Relaxed structures from a DFT study of interstitial N at the coherent twin boundary on (111) in Ir (Fm-3m)

They can include metastable forms and reference structures, such as a clean host or a free molecule. Learned potentials proposed many of the starting structures, and made any amorphous part.

A guest at one site (Ir192N), relaxed in r2SCAN:
193
Lattice="8.1569 -4.7094 0 0 9.4187 0 0 0 35.5277" pbc="T T T"
Ir 4.079 -2.355 0.007
Ir 6.798 -2.354 0.007
Ir 0 0.001 0.006
Ir 2.719 0.001 0.006
Ir 5.439 0.001 0.007
Ir 1.359 2.356 0.006
Ir 4.077 2.355 0.007
Ir 6.797 2.355 0.007
Ir -0.001 4.711 0.007
Ir 2.719 4.711 0.007
Ir 5.437 4.71 0.007
Ir 1.359 7.066 0.007
Ir 5.438 -3.139 2.223
Ir 1.359 -0.783 2.222
Ir 4.079 -0.785 2.223
Ir 6.798 -0.784 2.223
Ir 0 1.57 2.222
Ir 2.718 1.57 2.222
Ir 5.438 1.57 2.223
Ir 1.359 3.926 2.223
Ir 4.078 3.925 2.223
Ir 6.797 3.925 2.223
Ir -0.001 6.28 2.223
Ir 2.719 6.28 2.223
Ir 6.797 -3.923 4.441
Ir 2.718 -1.569 4.441
Ir 5.438 -1.569 4.442
Ir 1.359 0.786 4.442
Ir 4.078 0.786 4.441
Ir 6.797 0.786 4.441
Ir 0 3.14 4.441
Ir 2.719 3.14 4.441
Ir 5.438 3.14 4.442
Ir 1.359 5.495 4.442
Ir 4.078 5.495 4.441
Ir 0 7.85 4.441
Ir 4.078 -2.354 6.645
Ir 6.797 -2.354 6.645
Ir 0 0.001 6.646
Ir 2.719 0.001 6.646
Ir 5.438 0.001 6.645
Ir 1.359 2.355 6.646
Ir 4.078 2.355 6.645
Ir 6.797 2.355 6.645
Ir 0 4.71 6.645
Ir 2.719 4.71 6.645
Ir 5.437 4.71 6.645
Ir 1.359 7.065 6.645
Ir 5.438 -3.139 8.869
Ir 1.359 -0.784 8.87
Ir 4.079 -0.784 8.87
Ir 6.797 -0.784 8.869
Ir -0.001 1.571 8.87
Ir 2.719 1.571 8.87
Ir 5.438 1.57 8.869
Ir 1.359 3.926 8.87
Ir 4.078 3.925 8.869
Ir 6.797 3.925 8.87
Ir 0 6.28 8.869
Ir 2.719 6.28 8.869
Ir 4.078 -2.354 11.094
Ir 6.797 -2.354 11.094
Ir 0 0.001 11.094
Ir 2.718 0.001 11.094
Ir 5.438 0.001 11.094
Ir 1.359 2.355 11.094
Ir 4.079 2.356 11.094
Ir 6.797 2.355 11.094
Ir 0 4.71 11.094
Ir 2.719 4.71 11.094
Ir 5.437 4.71 11.094
Ir 1.359 7.064 11.094
Ir 6.797 -3.924 13.298
Ir 2.719 -1.569 13.298
Ir 5.438 -1.569 13.298
Ir 1.359 0.786 13.297
Ir 4.078 0.786 13.298
Ir 6.797 0.786 13.298
Ir 0 3.14 13.298
Ir 2.719 3.14 13.298
Ir 5.438 3.14 13.298
Ir 1.359 5.495 13.298
Ir 4.078 5.495 13.298
Ir 0 7.85 13.298
Ir 5.437 -3.139 15.517
Ir 1.359 -0.783 15.516
Ir 4.079 -0.784 15.517
Ir 6.797 -0.784 15.517
Ir 0.001 1.57 15.516
Ir 2.718 1.57 15.516
Ir 5.438 1.57 15.517
Ir 1.359 3.926 15.517
Ir 4.078 3.926 15.517
Ir 6.797 3.925 15.517
Ir -0.001 6.28 15.517
Ir 2.719 6.28 15.517
Ir 4.078 -2.353 17.734
Ir 6.802 -2.357 17.729
Ir 0.001 0.001 17.733
Ir 2.717 0.001 17.733
Ir 5.437 0.001 17.734
Ir 1.359 2.354 17.733
Ir 4.073 2.352 17.729
Ir 6.798 2.356 17.734
Ir 0 4.709 17.734
Ir 2.718 4.709 17.734
Ir 5.438 4.71 17.734
Ir 1.359 7.071 17.729
Ir 2.723 -1.571 19.949
Ir 5.447 -1.574 19.939
Ir 4.082 0.783 19.949
Ir 0 3.145 19.949
Ir 2.718 3.145 19.949
Ir 5.429 3.135 19.939
Ir 8.152 3.139 19.949
Ir 1.359 5.505 19.939
Ir 6.794 5.492 19.949
Ir 1.359 0.786 19.957
Ir 6.797 0.786 19.953
Ir 4.078 5.495 19.953
Ir 4.103 -0.798 22.139
Ir 6.772 3.911 22.139
Ir 1.359 3.954 22.139
Ir 5.443 -3.142 22.175
Ir 8.154 -3.137 22.17
Ir 6.802 -0.787 22.175
Ir 2.721 1.572 22.17
Ir 5.433 1.568 22.175
Ir 4.073 3.922 22.175
Ir 0 6.286 22.175
Ir 2.719 6.286 22.175
Ir 1.359 8.631 22.17
Ir 2.905 -0.107 24.325
Ir 1.359 2.571 24.325
Ir 7.97 4.602 24.325
Ir 6.797 -2.354 24.399
Ir 5.476 -0.003 24.396
Ir 8.141 0.036 24.396
Ir 6.775 2.324 24.396
Ir 4.078 2.355 24.399
Ir 2.735 4.745 24.396
Ir 5.399 4.707 24.396
Ir 4.1 7.033 24.396
Ir 1.359 7.065 24.399
N 1.359 0.786 24.991
Ir 6.798 -3.925 26.649
Ir 2.719 -1.568 26.649
Ir 5.443 -1.572 26.644
Ir 4.078 0.785 26.649
Ir 6.797 0.786 26.636
Ir 0.001 3.14 26.649
Ir 2.718 3.14 26.649
Ir 5.432 3.137 26.644
Ir 1.359 5.501 26.644
Ir 4.078 5.495 26.636
Ir -0.001 7.851 26.649
Ir 1.359 0.786 26.906
Ir 6.799 -2.355 28.88
Ir 2.749 -0.017 28.931
Ir 5.441 0.003 28.886
Ir 8.153 0.002 28.886
Ir 1.359 2.39 28.931
Ir 4.077 2.354 28.88
Ir 6.798 2.352 28.886
Ir 2.722 4.711 28.886
Ir 5.435 4.713 28.886
Ir 8.126 4.693 28.931
Ir 1.359 7.067 28.88
Ir 4.077 7.061 28.886
Ir 5.436 -3.138 31.094
Ir 8.152 -3.136 31.102
Ir 4.089 -0.791 31.112
Ir 6.796 -0.783 31.094
Ir 2.723 1.573 31.102
Ir 5.439 1.571 31.094
Ir 1.359 3.938 31.112
Ir 4.079 3.926 31.094
Ir 6.786 3.919 31.112
Ir 0 6.278 31.094
Ir 2.719 6.278 31.094
Ir 1.359 8.63 31.102
Ir 2.72 -1.569 33.317
Ir 5.442 -1.572 33.324
Ir 1.359 0.786 33.318
Ir 4.079 0.784 33.317
Ir 6.797 0.786 33.318
Ir 0 3.142 33.317
Ir 2.718 3.142 33.317
Ir 5.433 3.138 33.324
Ir 8.155 3.14 33.317
Ir 1.359 5.5 33.324
Ir 4.078 5.495 33.318
Ir 6.796 5.494 33.317

A guest at one site (Ir192N), relaxed in r2SCAN:
193
Lattice="8.1569 -4.7094 0 0 9.4187 0 0 0 35.5277" pbc="T T T"
Ir 4.078 -2.354 0.008
Ir 6.797 -2.354 0.008
Ir 0 0.001 0.007
Ir 2.719 0.001 0.008
Ir 5.437 0.001 0.007
Ir 1.36 2.355 0.008
Ir 4.078 2.355 0.008
Ir 6.797 2.355 0.008
Ir 0 4.709 0.008
Ir 2.719 4.709 0.007
Ir 5.438 4.709 0.008
Ir 1.36 7.064 0.008
Ir 5.438 -3.139 2.224
Ir 1.359 -0.785 2.223
Ir 4.078 -0.785 2.223
Ir 6.797 -0.785 2.223
Ir 0 1.57 2.223
Ir 2.719 1.57 2.223
Ir 5.438 1.57 2.223
Ir 1.359 3.925 2.223
Ir 4.078 3.925 2.223
Ir 6.797 3.925 2.223
Ir 0 6.279 2.224
Ir 2.719 6.28 2.223
Ir 6.797 -3.924 4.442
Ir 2.719 -1.57 4.442
Ir 5.438 -1.569 4.442
Ir 1.359 0.785 4.442
Ir 4.078 0.785 4.442
Ir 6.797 0.785 4.442
Ir 0 3.14 4.442
Ir 2.719 3.14 4.442
Ir 5.438 3.14 4.442
Ir 1.359 5.495 4.442
Ir 4.078 5.495 4.442
Ir 0 7.849 4.442
Ir 4.078 -2.354 6.647
Ir 6.797 -2.354 6.647
Ir 0 0 6.646
Ir 2.719 0 6.646
Ir 5.438 0 6.646
Ir 1.359 2.355 6.646
Ir 4.078 2.355 6.646
Ir 6.797 2.355 6.647
Ir 0 4.71 6.647
Ir 2.719 4.71 6.646
Ir 5.438 4.71 6.647
Ir 1.359 7.064 6.647
Ir 5.438 -3.139 8.871
Ir 1.359 -0.785 8.871
Ir 4.078 -0.785 8.871
Ir 6.797 -0.785 8.87
Ir 0 1.57 8.871
Ir 2.719 1.57 8.871
Ir 5.438 1.57 8.871
Ir 1.359 3.925 8.871
Ir 4.079 3.925 8.871
Ir 6.797 3.925 8.87
Ir 0 6.279 8.871
Ir 2.719 6.28 8.87
Ir 4.078 -2.354 11.095
Ir 6.798 -2.355 11.095
Ir -0.001 0 11.095
Ir 2.719 0 11.096
Ir 5.438 0 11.095
Ir 1.359 2.355 11.096
Ir 4.078 2.355 11.096
Ir 6.797 2.355 11.095
Ir 0 4.709 11.095
Ir 2.719 4.71 11.095
Ir 5.437 4.709 11.095
Ir 1.359 7.065 11.095
Ir 6.797 -3.924 13.3
Ir 2.719 -1.568 13.299
Ir 5.438 -1.57 13.3
Ir 1.359 0.785 13.3
Ir 4.079 0.785 13.3
Ir 6.798 0.785 13.3
Ir 0.001 3.139 13.299
Ir 2.719 3.14 13.3
Ir 5.436 3.139 13.299
Ir 1.359 5.495 13.3
Ir 4.078 5.495 13.3
Ir -0.001 7.849 13.3
Ir 5.438 -3.139 15.521
Ir 8.156 -3.14 15.52
Ir 4.08 -0.785 15.52
Ir 6.802 -0.788 15.513
Ir 2.719 1.57 15.52
Ir 5.439 1.569 15.52
Ir 1.36 3.926 15.52
Ir 4.078 3.926 15.52
Ir 6.792 3.922 15.513
Ir 0 6.279 15.521
Ir 2.719 6.285 15.513
Ir 1.358 8.634 15.52
Ir 6.796 -2.353 17.74
Ir 2.719 -0.003 17.732
Ir 5.446 -0.004 17.724
Ir 8.155 0.001 17.74
Ir 1.356 2.357 17.732
Ir 4.081 2.357 17.732
Ir 6.798 2.357 17.74
Ir 2.719 4.719 17.724
Ir 5.44 4.71 17.74
Ir 8.148 4.705 17.724
Ir 1.36 7.063 17.74
Ir 4.077 7.063 17.74
Ir 1.33 0.768 19.918
Ir 4.108 0.768 19.918
Ir 2.719 3.174 19.918
Ir 6.795 -3.922 19.96
Ir 5.437 -1.573 19.96
Ir 8.155 -1.568 19.964
Ir 6.8 0.788 19.96
Ir 5.44 3.141 19.964
Ir 1.356 5.496 19.96
Ir 4.081 5.496 19.96
Ir 0.001 7.846 19.96
Ir 2.719 7.847 19.964
Ir 2.719 1.57 21.937
Ir 5.438 -3.139 22.198
Ir 8.152 -3.138 22.188
Ir 4.079 -0.789 22.188
Ir 6.792 -0.782 22.193
Ir 5.442 1.572 22.188
Ir 1.355 3.928 22.188
Ir 4.082 3.928 22.188
Ir 6.802 3.928 22.193
Ir 0 6.279 22.198
Ir 2.719 6.274 22.193
Ir 1.358 8.629 22.188
N 2.719 1.57 23.837
Ir 6.759 -2.352 24.412
Ir 5.441 -0.002 24.415
Ir 8.136 0.032 24.412
Ir 6.835 2.357 24.412
Ir 2.719 4.714 24.415
Ir 5.459 4.742 24.412
Ir 8.153 4.708 24.415
Ir 1.342 7.03 24.412
Ir 4.095 7.03 24.412
Ir 2.719 -0.215 24.506
Ir 1.172 2.463 24.506
Ir 4.265 2.463 24.506
Ir 6.799 -3.919 26.66
Ir 5.432 -1.57 26.66
Ir 8.129 -1.554 26.7
Ir 1.354 0.782 26.671
Ir 4.084 0.782 26.671
Ir 6.795 0.79 26.66
Ir 2.719 3.146 26.671
Ir 5.465 3.156 26.7
Ir 1.356 5.49 26.66
Ir 4.081 5.49 26.66
Ir 0.005 7.849 26.66
Ir 2.719 7.818 26.7
Ir 4.081 -2.357 28.9
Ir 6.793 -2.356 28.9
Ir 0 0.001 28.893
Ir 2.719 -0.001 28.894
Ir 5.437 0.001 28.893
Ir 8.156 0.005 28.9
Ir 1.358 2.356 28.894
Ir 4.079 2.356 28.894
Ir 6.801 2.354 28.9
Ir 2.719 4.709 28.893
Ir 5.439 4.714 28.9
Ir 1.356 7.061 28.9
Ir 5.438 -3.139 31.11
Ir 8.155 -3.139 31.099
Ir 4.079 -0.786 31.099
Ir 6.795 -0.783 31.099
Ir 2.719 1.57 31.097
Ir 5.439 1.57 31.099
Ir 1.358 3.926 31.099
Ir 4.079 3.926 31.099
Ir 6.8 3.926 31.099
Ir 0 6.279 31.11
Ir 2.719 6.277 31.099
Ir 1.358 8.633 31.099
Ir 6.798 -3.925 33.321
Ir 2.719 -1.568 33.319
Ir 5.438 -1.568 33.321
Ir 1.359 0.785 33.318
Ir 4.078 0.785 33.318
Ir 6.796 0.785 33.321
Ir 0.001 3.139 33.319
Ir 2.719 3.14 33.318
Ir 5.437 3.139 33.319
Ir 1.36 5.494 33.321
Ir 4.077 5.494 33.321
Ir 0 7.851 33.321

A guest at one site (Ir192N), relaxed in r2SCAN:
193
Lattice="8.1569 -4.7094 0 0 9.4187 0 0 0 35.5277" pbc="T T T"
Ir 4.083 -2.357 0.027
Ir 6.796 -2.351 0.02
Ir 0 0.001 0.019
Ir 2.721 0 0.02
Ir 5.438 0.001 0.02
Ir 1.36 2.358 0.02
Ir 4.073 2.353 0.027
Ir 6.795 2.354 0.02
Ir 0 4.717 0.027
Ir 2.719 4.71 0.02
Ir 5.435 4.71 0.02
Ir 1.361 7.063 0.02
Ir 5.44 -3.14 2.236
Ir 1.359 -0.784 2.235
Ir 4.079 -0.784 2.236
Ir 6.797 -0.783 2.236
Ir 0 1.571 2.235
Ir 2.716 1.57 2.236
Ir 5.437 1.57 2.236
Ir 1.359 3.926 2.236
Ir 4.077 3.925 2.236
Ir 6.797 3.925 2.235
Ir 0 6.283 2.236
Ir 2.719 6.28 2.236
Ir 6.797 -3.924 4.453
Ir 2.719 -1.569 4.453
Ir 5.438 -1.569 4.454
Ir 1.359 0.786 4.453
Ir 4.078 0.785 4.454
Ir 6.797 0.786 4.454
Ir 0 3.141 4.453
Ir 2.718 3.14 4.454
Ir 5.437 3.14 4.453
Ir 1.359 5.496 4.454
Ir 4.078 5.495 4.454
Ir 0 7.85 4.453
Ir 4.078 -2.354 6.658
Ir 6.797 -2.354 6.656
Ir 0 0.001 6.655
Ir 2.718 0.001 6.656
Ir 5.438 0.001 6.657
Ir 1.359 2.355 6.656
Ir 4.078 2.356 6.658
Ir 6.797 2.356 6.656
Ir 0 4.71 6.658
Ir 2.719 4.71 6.657
Ir 5.438 4.711 6.656
Ir 1.359 7.065 6.656
Ir 5.438 -3.139 8.88
Ir 1.358 -0.784 8.88
Ir 4.078 -0.784 8.88
Ir 6.797 -0.784 8.88
Ir 0 1.57 8.88
Ir 2.718 1.571 8.88
Ir 5.438 1.571 8.88
Ir 1.359 3.925 8.88
Ir 4.078 3.925 8.88
Ir 6.798 3.926 8.88
Ir 0 6.28 8.88
Ir 2.718 6.28 8.88
Ir 4.078 -2.354 11.103
Ir 6.797 -2.353 11.103
Ir 0 0.001 11.104
Ir 2.719 0.001 11.103
Ir 5.438 0.001 11.102
Ir 1.359 2.356 11.103
Ir 4.078 2.356 11.103
Ir 6.797 2.355 11.103
Ir 0 4.711 11.103
Ir 2.719 4.71 11.102
Ir 5.437 4.71 11.103
Ir 1.359 7.065 11.103
Ir 6.797 -3.924 13.307
Ir 2.719 -1.569 13.307
Ir 5.437 -1.569 13.306
Ir 1.359 0.786 13.307
Ir 4.078 0.786 13.306
Ir 6.797 0.786 13.306
Ir 0 3.141 13.307
Ir 2.719 3.141 13.306
Ir 5.437 3.141 13.307
Ir 1.359 5.495 13.306
Ir 4.078 5.495 13.306
Ir 0 7.85 13.307
Ir 5.438 -3.139 15.524
Ir 1.359 -0.784 15.525
Ir 4.078 -0.784 15.523
Ir 6.797 -0.784 15.523
Ir 0 1.571 15.525
Ir 2.718 1.57 15.524
Ir 5.437 1.57 15.523
Ir 1.359 3.926 15.523
Ir 4.078 3.925 15.523
Ir 6.797 3.925 15.525
Ir 0 6.281 15.524
Ir 2.719 6.28 15.523
Ir 4.079 -2.354 17.738
Ir 6.798 -2.354 17.738
Ir 0 0.001 17.742
Ir 2.718 0 17.738
Ir 5.438 0.001 17.736
Ir 1.358 2.356 17.738
Ir 4.077 2.355 17.738
Ir 6.797 2.356 17.738
Ir 0 4.711 17.738
Ir 2.719 4.71 17.736
Ir 5.438 4.71 17.738
Ir 1.359 7.066 17.738
Ir 6.797 -3.923 19.956
Ir 2.719 -1.569 19.954
Ir 5.44 -1.569 19.95
Ir 1.359 0.786 19.956
Ir 4.076 0.784 19.95
Ir 6.796 0.788 19.95
Ir 0 3.141 19.954
Ir 2.716 3.14 19.95
Ir 5.437 3.14 19.954
Ir 1.36 5.498 19.95
Ir 4.08 5.493 19.95
Ir 0 7.849 19.956
Ir 5.436 -3.138 22.17
Ir 1.363 -0.786 22.173
Ir 4.082 -0.785 22.17
Ir 6.796 -0.78 22.17
Ir 0 1.575 22.173
Ir 2.72 1.572 22.17
Ir 5.434 1.568 22.17
Ir 1.36 3.93 22.17
Ir 4.074 3.924 22.17
Ir 6.793 3.923 22.173
Ir 0 6.278 22.17
Ir 2.722 6.277 22.17
Ir 4.076 -2.353 24.388
Ir 6.796 -2.336 24.362
Ir 0 0.001 24.352
Ir 2.735 -0.007 24.362
Ir 5.438 0.001 24.379
Ir 6.782 2.346 24.362
Ir 1.36 2.374 24.362
Ir 4.08 2.357 24.388
Ir 0 4.708 24.388
Ir 2.719 4.71 24.379
Ir 5.421 4.702 24.362
Ir 1.374 7.055 24.362
Ir 6.643 -3.835 26.525
Ir 1.513 0.875 26.525
Ir 0 7.672 26.525
Ir 2.721 -1.57 26.639
Ir 5.424 -1.539 26.64
Ir 4.111 0.783 26.64
Ir 6.778 0.759 26.64
Ir 0 3.143 26.639
Ir 5.435 3.139 26.639
Ir 2.732 3.171 26.64
Ir 1.378 5.468 26.64
Ir 4.045 5.492 26.64
N 0 0.001 27.288
Ir 4.075 -2.352 28.882
Ir 6.796 -2.354 28.89
Ir 2.719 0.002 28.89
Ir 5.438 0.001 28.887
Ir 1.36 2.355 28.89
Ir 4.081 2.357 28.882
Ir 6.797 2.355 28.89
Ir 0 4.707 28.882
Ir 2.719 4.71 28.887
Ir 5.437 4.711 28.89
Ir 1.359 7.065 28.89
Ir 0 0.001 29.167
Ir 5.438 -3.139 31.096
Ir 4.083 -0.783 31.106
Ir 6.794 -0.78 31.106
Ir 2.718 1.57 31.096
Ir 5.436 1.566 31.106
Ir 1.362 3.929 31.106
Ir 4.073 3.926 31.106
Ir 0 6.281 31.096
Ir 2.72 6.275 31.106
Ir 1.4 -0.807 31.159
Ir 0 1.617 31.159
Ir 6.757 3.902 31.159
Ir 6.794 -3.922 33.336
Ir 2.728 -1.574 33.347
Ir 5.435 -1.568 33.327
Ir 1.363 0.788 33.336
Ir 4.079 0.788 33.327
Ir 6.798 0.784 33.327
Ir 2.721 3.141 33.327
Ir 5.428 3.135 33.347
Ir 0 3.152 33.347
Ir 1.358 5.493 33.327
Ir 4.077 5.497 33.327
Ir 0 7.846 33.336

A guest at one site (Ir192N), relaxed in r2SCAN:
193
Lattice="8.1569 -4.7094 0 0 9.4187 0 0 0 35.5277" pbc="T T T"
Ir 4.078 -2.354 0.005
Ir 6.797 -2.354 0.004
Ir -0.001 0.001 0.004
Ir 2.719 0.001 0.004
Ir 5.438 0.001 0.004
Ir 1.359 2.355 0.003
Ir 4.078 2.355 0.004
Ir 6.797 2.355 0.005
Ir 0 4.71 0.004
Ir 2.718 4.71 0.004
Ir 5.437 4.71 0.004
Ir 1.359 7.065 0.004
Ir 5.437 -3.139 2.221
Ir 1.359 -0.784 2.22
Ir 4.078 -0.784 2.221
Ir 6.797 -0.784 2.22
Ir 0 1.571 2.22
Ir 2.719 1.571 2.22
Ir 5.438 1.57 2.221
Ir 1.359 3.925 2.22
Ir 4.078 3.925 2.22
Ir 6.797 3.925 2.221
Ir 0 6.28 2.221
Ir 2.719 6.28 2.221
Ir 6.797 -3.924 4.439
Ir 2.719 -1.569 4.439
Ir 5.438 -1.569 4.439
Ir 1.359 0.786 4.439
Ir 4.078 0.786 4.439
Ir 6.797 0.786 4.439
Ir 0 3.14 4.439
Ir 2.718 3.14 4.439
Ir 5.438 3.14 4.439
Ir 1.359 5.495 4.439
Ir 4.078 5.495 4.439
Ir 0 7.85 4.439
Ir 4.078 -2.354 6.644
Ir 6.797 -2.354 6.644
Ir 0 0.001 6.644
Ir 2.719 0.001 6.644
Ir 5.438 0.001 6.644
Ir 1.359 2.355 6.644
Ir 4.078 2.356 6.644
Ir 6.797 2.355 6.644
Ir -0.001 4.71 6.644
Ir 2.719 4.71 6.644
Ir 5.437 4.71 6.644
Ir 1.359 7.065 6.644
Ir 5.437 -3.139 8.869
Ir 1.359 -0.784 8.868
Ir 4.078 -0.785 8.869
Ir 6.797 -0.784 8.868
Ir 0 1.571 8.869
Ir 2.718 1.571 8.869
Ir 5.438 1.571 8.869
Ir 1.359 3.925 8.869
Ir 4.078 3.925 8.868
Ir 6.797 3.925 8.869
Ir -0.001 6.28 8.869
Ir 2.719 6.28 8.869
Ir 4.078 -2.354 11.094
Ir 6.797 -2.354 11.093
Ir 0 0.001 11.093
Ir 2.718 0.001 11.093
Ir 5.438 0.001 11.093
Ir 1.359 2.355 11.094
Ir 4.078 2.355 11.093
Ir 6.797 2.355 11.094
Ir 0 4.71 11.093
Ir 2.719 4.71 11.093
Ir 5.437 4.71 11.093
Ir 1.359 7.065 11.093
Ir 6.796 -3.924 13.298
Ir 2.719 -1.569 13.298
Ir 5.437 -1.57 13.298
Ir 1.359 0.786 13.297
Ir 4.079 0.785 13.298
Ir 6.798 0.786 13.298
Ir 0 3.14 13.297
Ir 2.718 3.14 13.297
Ir 5.438 3.14 13.298
Ir 8.156 3.14 13.298
Ir 1.359 5.496 13.298
Ir 4.078 5.496 13.298
Ir 5.438 -3.139 15.519
Ir 1.359 -0.778 15.513
Ir 4.078 -0.784 15.519
Ir 6.803 -0.788 15.513
Ir 0.001 1.571 15.519
Ir 2.717 1.571 15.519
Ir 5.437 1.571 15.519
Ir 1.359 3.924 15.519
Ir 4.072 3.922 15.513
Ir 6.798 3.926 15.519
Ir 0 6.279 15.519
Ir 2.718 6.279 15.519
Ir 4.078 -2.354 17.739
Ir 6.793 -2.356 17.734
Ir 2.722 -0.002 17.734
Ir 5.446 -0.004 17.725
Ir 1.359 2.355 17.742
Ir 4.082 2.353 17.734
Ir 6.797 2.355 17.739
Ir 0 4.715 17.734
Ir 2.719 4.715 17.734
Ir 5.429 4.705 17.725
Ir 8.153 4.708 17.734
Ir 1.359 7.075 17.725
Ir 4.098 0.774 19.924
Ir 1.359 5.518 19.924
Ir 6.777 5.484 19.924
Ir 2.719 -1.565 19.957
Ir 5.441 -1.571 19.957
Ir 8.154 -1.568 19.953
Ir 1.359 0.783 19.953
Ir 6.8 0.784 19.957
Ir 2.721 3.142 19.953
Ir 5.434 3.138 19.957
Ir 4.075 5.493 19.957
Ir 0 7.853 19.957
Ir 7.97 -3.246 22.117
Ir 2.905 1.463 22.117
Ir 1.359 4.14 22.117
Ir 1.359 -0.785 22.197
Ir 4.099 -0.817 22.196
Ir 6.796 -0.784 22.197
Ir 5.476 1.569 22.196
Ir 8.139 1.604 22.196
Ir 4.079 3.926 22.197
Ir 6.777 3.893 22.196
Ir 2.736 6.314 22.196
Ir 5.399 6.278 22.196
N 1.359 2.355 22.795
Ir 4.078 -2.354 24.407
Ir 6.793 -2.357 24.424
Ir 2.723 -0.001 24.424
Ir 5.442 -0.002 24.416
Ir 4.082 2.353 24.424
Ir 6.797 2.355 24.407
Ir 0 4.715 24.424
Ir 2.718 4.715 24.424
Ir 5.433 4.707 24.416
Ir 8.152 4.708 24.424
Ir 1.359 7.07 24.416
Ir 1.359 2.355 24.695
Ir 6.801 -3.922 26.654
Ir 2.729 -1.571 26.653
Ir 5.431 -1.577 26.653
Ir 8.109 -1.542 26.709
Ir 1.359 0.731 26.709
Ir 4.074 0.788 26.654
Ir 6.8 0.795 26.653
Ir 5.444 3.133 26.653
Ir 8.147 3.138 26.653
Ir 2.766 3.168 26.709
Ir 1.359 5.491 26.654
Ir 4.075 5.505 26.653
Ir 4.078 -2.354 28.889
Ir 6.792 -2.356 28.896
Ir 2.723 -0.003 28.896
Ir 5.435 0.002 28.884
Ir 8.155 0.006 28.896
Ir 1.359 2.355 28.893
Ir 4.083 2.354 28.896
Ir 6.797 2.355 28.889
Ir 2.72 4.716 28.896
Ir 5.44 4.711 28.884
Ir 8.152 4.706 28.896
Ir 1.359 7.062 28.884
Ir 8.155 -3.14 31.096
Ir 4.08 -0.786 31.098
Ir 6.795 -0.783 31.097
Ir 2.72 1.57 31.096
Ir 5.44 1.569 31.098
Ir 1.359 3.927 31.096
Ir 4.08 3.926 31.097
Ir 6.795 3.924 31.098
Ir 0 6.282 31.098
Ir 2.719 6.282 31.098
Ir 5.435 6.279 31.098
Ir 1.359 8.633 31.097
Ir 6.797 -3.924 33.316
Ir 2.719 -1.567 33.317
Ir 5.439 -1.57 33.317
Ir 1.359 0.786 33.315
Ir 4.078 0.786 33.316
Ir 6.799 0.785 33.317
Ir 0 3.14 33.315
Ir 2.718 3.14 33.315
Ir 5.436 3.139 33.317
Ir 1.359 5.495 33.316
Ir 4.076 5.494 33.317
Ir -0.001 7.851 33.317
